Relaxed structures: CdTe/Cd0.1875Mg0.8125Se0.375Te0.625 on CdTe(001)

Each layer is strained to the substrate's lattice, and an alloy is one quasirandom cell.

Bulk Cd0.1875Mg0.8125Se0.375Te0.625, strained in its (001) plane (3 Cd, 13 Mg, 6 Se and 10 Te atoms), relaxed in r2SCAN+rVV10:
32
Lattice="9.232 0 0 0 9.232 0 0 0 11.7674" pbc="T T T"
Cd 4.537 4.614 0.644
Mg 4.607 0.002 0.765
Mg 0.126 4.615 0.825
Mg 0.012 0.005 0.934
Se 2.349 0.001 2.122
Se 6.889 0.014 2.109
Se 2.323 4.619 2.174
Te 6.912 4.631 2.194
Mg 2.319 2.301 3.407
Mg 2.317 6.933 3.405
Mg 6.92 2.17 3.559
Mg 6.912 7.097 3.571
Te 4.573 2.232 5.033
Te 4.564 7.005 5.044
Te 0.047 2.271 5.054
Te 0.047 6.967 5.06
Cd 4.619 4.617 6.54
Mg 9.224 4.617 6.595
Mg 0.125 0.002 6.703
Mg 4.492 0.004 6.71
Se 2.327 0.035 8.121
Te 6.905 0.007 8.144
Te 2.312 4.57 8.174
Te 6.915 4.606 8.196
Mg 2.428 2.144 9.624
Cd 2.392 7.018 9.609
Mg 6.793 6.935 9.726
Mg 6.804 2.289 9.768
Se 4.571 2.219 11.105
Te 0.045 2.272 11.106
Te 0 6.964 11.129
Se 4.609 7.01 11.129

A superlattice of the two layers (28 Cd, 20 Mg, 9 Se and 39 Te atoms), relaxed in r2SCAN:
96
Lattice="9.232 0 0 0 9.232 0 0 0 37.2919" pbc="T T T"
Cd 9.23 4.618 0.738
Cd 4.616 4.618 0.78
Cd 0.021 9.229 0.786
Cd 4.588 9.229 0.824
Te 6.932 0 2.416
Te 2.295 4.618 2.408
Te 6.935 4.617 2.403
Te 2.294 0 2.464
Cd 2.301 2.324 4.071
Cd 6.928 2.311 4.055
Cd 2.302 6.91 4.072
Cd 6.929 6.922 4.056
Te 4.619 2.313 5.695
Te 9.227 2.313 5.708
Te 4.62 6.921 5.696
Te 9.227 6.921 5.709
Cd -0.001 0.001 7.344
Cd 4.616 0.001 7.334
Cd 4.617 4.616 7.341
Cd 9.23 4.617 7.35
Te 2.311 0.001 8.98
Te 6.921 0.001 8.98
Te 2.311 4.617 8.981
Te 6.921 4.617 8.982
Cd 2.31 2.309 10.623
Cd 6.923 2.31 10.619
Cd 2.31 6.925 10.623
Cd 6.923 6.924 10.62
Te 4.619 2.314 12.264
Te 9.23 2.316 12.258
Te 4.619 6.92 12.264
Te 9.23 6.918 12.259
Cd 4.629 0.002 13.896
Cd 9.221 0.001 13.887
Cd 0 4.617 13.914
Cd 4.618 4.617 13.915
Te 2.305 0.003 15.504
Te 6.929 0.002 15.548
Te 2.309 4.617 15.555
Te 6.925 4.617 15.564
Cd 2.294 2.286 17.169
Cd 6.939 2.306 17.203
Cd 6.939 6.929 17.202
Cd 2.294 6.95 17.166
Te 4.6 2.245 18.814
Te 0.018 2.29 18.843
Te 0.019 6.947 18.84
Te 4.6 6.992 18.811
Cd 4.551 4.619 20.34
Mg 0.013 0.001 20.434
Mg 0.119 4.62 20.361
Mg 4.607 0.001 20.475
Se 2.292 0.001 21.739
Se 6.944 0 21.725
Se 2.266 4.62 21.807
Te 6.972 4.624 21.839
Mg 2.283 2.297 23.044
Mg 2.282 6.94 23.049
Mg 6.954 2.157 23.178
Mg 6.954 7.085 23.193
Te 4.578 2.228 24.618
Te 4.573 7.008 24.632
Te 0.044 2.263 24.723
Te 0.049 6.98 24.738
Cd 4.628 4.615 26.142
Mg 9.227 4.617 26.24
Mg 4.489 0.007 26.302
Mg 0.132 0.012 26.381
Te 6.887 0.004 27.764
Se 2.349 0.05 27.754
Te 2.325 4.578 27.795
Te 6.911 4.613 27.827
Cd 2.389 7.027 29.238
Mg 2.434 2.167 29.252
Mg 6.794 2.281 29.371
Mg 6.785 6.949 29.356
Se 4.573 2.213 30.723
Te 0.041 2.256 30.72
Se 4.607 7.013 30.761
Te 9.228 6.975 30.765
Cd 4.525 4.607 32.033
Mg 4.599 0.005 32.151
Mg 0.14 4.603 32.192
Mg 0.014 0.015 32.354
Se 2.36 0.002 33.536
Se 6.872 0.007 33.508
Te 6.918 4.61 33.546
Se 2.319 4.613 33.579
Mg 2.336 2.293 34.826
Mg 2.334 6.938 34.818
Mg 6.894 2.175 34.934
Mg 6.894 7.059 34.92
Te 0.025 2.285 36.404
Te 0.023 6.946 36.397
Te 4.586 2.291 36.464
Te 4.587 6.941 36.456
